Relaxed structures from a DFT study of the reaction BCl3(g) → BCl2* + Cl* (dissociative adsorption) at two top atoms that surface each other across a trough (bare Si and bare Si) on otherwise H-covered Si(110)

They can include metastable forms and reference structures, such as a clean host or a free molecule. Learned potentials proposed many of the starting structures, and made any amorphous part.

A slab (BCl3H22Si60), relaxed in r2SCAN+rVV10 with the first 24 atoms held:
86
Lattice="11.5311 0 0 0 10.8716 0 0 0 25" pbc="T T F"
H 0 0.499 6
H 3.844 0.499 6
H 7.687 0.499 6
H 1.922 3.578 6
H 5.766 3.578 6
H 9.609 3.578 6
H 0 5.934 6
H 3.844 5.934 6
H 7.687 5.934 6
H 1.922 9.014 6
H 5.766 9.014 6
H 9.609 9.014 6
Si 0 1.359 7.217
Si 3.844 1.359 7.217
Si 7.687 1.359 7.217
Si 1.922 2.718 7.217
Si 5.766 2.718 7.217
Si 9.609 2.718 7.217
Si 0 6.795 7.217
Si 3.844 6.795 7.217
Si 7.687 6.795 7.217
Si 1.922 8.154 7.217
Si 5.766 8.154 7.217
Si 9.609 8.154 7.217
Si 0.003 0 9.131
Si 3.843 0 9.127
Si 7.685 0 9.13
Si 1.925 4.081 9.128
Si 5.762 4.081 9.129
Si 9.61 4.081 9.125
Si 0.001 5.433 9.125
Si 3.843 5.441 9.15
Si 7.687 5.432 9.127
Si 1.924 9.509 9.132
Si 5.762 9.511 9.125
Si 9.609 9.514 9.128
Si 0.003 1.373 11.042
Si 3.84 1.366 11.039
Si 7.689 1.378 11.037
Si 9.611 2.729 11.046
Si -0.001 6.784 11.045
Si 7.686 6.783 11.048
Si 1.92 8.14 11.047
Si 5.766 8.139 11.033
Si 9.608 8.141 11.036
Si 1.926 2.732 11.05
Si 5.76 2.728 11.053
Si 3.843 6.781 11.1
Si 7.695 0.003 12.935
Si 5.779 9.52 12.92
Si 9.611 9.515 12.937
Si 3.843 10.849 12.93
Si 11.525 10.87 12.944
Si 1.918 4.071 12.99
Si 5.764 4.086 12.987
Si 9.606 4.078 12.975
Si 7.689 5.446 12.988
Si 11.529 5.436 12.974
Si 1.912 9.509 12.951
Si 3.836 5.439 13.067
Si 5.755 2.634 14.835
Si 5.79 8.207 14.847
Si 3.827 1.313 14.851
Si 7.701 1.337 14.867
Si 11.511 1.336 14.867
Si 1.908 2.657 14.866
Si 9.606 2.702 14.88
Si 7.699 6.843 14.881
Si 11.529 6.819 14.872
Si 1.918 8.171 14.878
Si 9.621 8.176 14.857
Si 3.874 6.863 14.981
H 5.819 9.142 16.009
H 3.857 0.447 16.069
H 7.684 0.464 16.079
H 11.506 0.455 16.074
H 1.909 3.497 16.093
H 9.606 3.564 16.1
H 11.483 5.946 16.082
H 7.721 5.992 16.104
H 1.879 9.064 16.077
H 9.628 9.06 16.062
Cl 5.719 3.772 16.597
B 3.843 6.288 16.929
Cl 2.475 5.525 17.705
Cl 5.108 6.885 17.993
